Relaxed point defects in CsRbZnO2 (Ima2)

Each is one defect in a periodic cell, named by the atoms that it adds and removes. Nearby atoms may have rearranged, and its site needn't be the most stable one. Unless it was free, the lattice is the bulk crystal's, which may come from another functional.

One interstitial O atom (Cs4O9Rb4Zn4), relaxed in r2SCAN with the lattice free:
21
Lattice="-2.6984 5.4136 3.4977 2.7194 5.5988 -3.7629 -10.9411 -0.0192 -0.0876" pbc="T T T"
Zn -8.252 5.669 -3.603
Zn -2.676 5.611 -3.494
Zn -0.017 5.554 -3.291
O -4.233 4.518 -2.677
O -6.849 6.643 -2.52
O 1.45 4.632 -2.299
O -1.453 6.415 -2.164
Rb -6.821 3.819 -1.56
Rb -4.278 7.178 -1.409
Rb -9.43 7.382 -1.382
O -4.19 4.366 -1.195
Rb -1.443 3.933 -0.94
O -4.04 9.943 -0.927
O -6.726 1.061 -0.76
O -1.481 1.144 -0.58
Zn -8.306 0.231 -0.029
Cs -1.672 7.163 0.985
Cs -9.413 3.951 1.051
Cs -6.64 6.999 1.299
Cs -4.211 3.711 1.418
O -12.305 4.58 2.468
